Relaxed structures from a DFT study of HCl adsorbed on bare Ni(100)

They can include metastable forms and reference structures, such as a clean host or a free molecule. Learned potentials proposed many of the starting structures, and made any amorphous part.

A slab (ClHNi64, net moment 42.7 μB), relaxed in RPBE with the first 32 atoms held:
66
Lattice="10.0491 0 0 0 10.0491 0 0 0 22.5566" pbc="T T F"
Ni 1.256 1.256 5.127
Ni 3.768 1.256 5.127
Ni 6.281 1.256 5.127
Ni 8.793 1.256 5.127
Ni 1.256 3.768 5.127
Ni 3.768 3.768 5.127
Ni 6.281 3.768 5.127
Ni 8.793 3.768 5.127
Ni 1.256 6.281 5.127
Ni 3.768 6.281 5.127
Ni 6.281 6.281 5.127
Ni 8.793 6.281 5.127
Ni 1.256 8.793 5.127
Ni 3.768 8.793 5.127
Ni 6.281 8.793 5.127
Ni 8.793 8.793 5.127
Ni 0 0 6.903
Ni 2.512 0 6.903
Ni 5.025 0 6.903
Ni 7.537 0 6.903
Ni 0 2.512 6.903
Ni 2.512 2.512 6.903
Ni 5.025 2.512 6.903
Ni 7.537 2.512 6.903
Ni 0 5.025 6.903
Ni 2.512 5.025 6.903
Ni 5.025 5.025 6.903
Ni 7.537 5.025 6.903
Ni 0 7.537 6.903
Ni 2.512 7.537 6.903
Ni 5.025 7.537 6.903
Ni 7.537 7.537 6.903
Ni 1.256 1.246 8.692
Ni 3.775 1.275 8.724
Ni 6.281 1.262 8.703
Ni 8.786 1.275 8.725
Ni 1.256 3.769 8.655
Ni 3.779 3.769 8.697
Ni 6.281 3.769 8.686
Ni 8.782 3.769 8.698
Ni 1.256 6.291 8.696
Ni 3.776 6.262 8.727
Ni 6.281 6.275 8.707
Ni 8.786 6.262 8.727
Ni 1.256 8.793 8.704
Ni 3.763 8.793 8.699
Ni 6.281 8.792 8.69
Ni 8.799 8.793 8.699
Ni -0.001 0.003 10.415
Ni 2.513 0.003 10.415
Ni 0.025 2.525 10.426
Ni 2.487 2.526 10.426
Ni 0.025 5.011 10.428
Ni 2.487 5.01 10.427
Ni -0.001 7.535 10.416
Ni 2.513 7.535 10.416
Ni 5.027 7.554 10.408
Ni 7.535 7.554 10.408
Ni 5.027 10.032 10.407
Ni 7.535 10.032 10.408
Ni 4.994 2.482 10.467
Ni 7.567 2.482 10.467
Ni 4.993 5.053 10.469
Ni 7.567 5.053 10.468
H 1.255 3.768 11.027
Cl 6.278 3.768 12.046
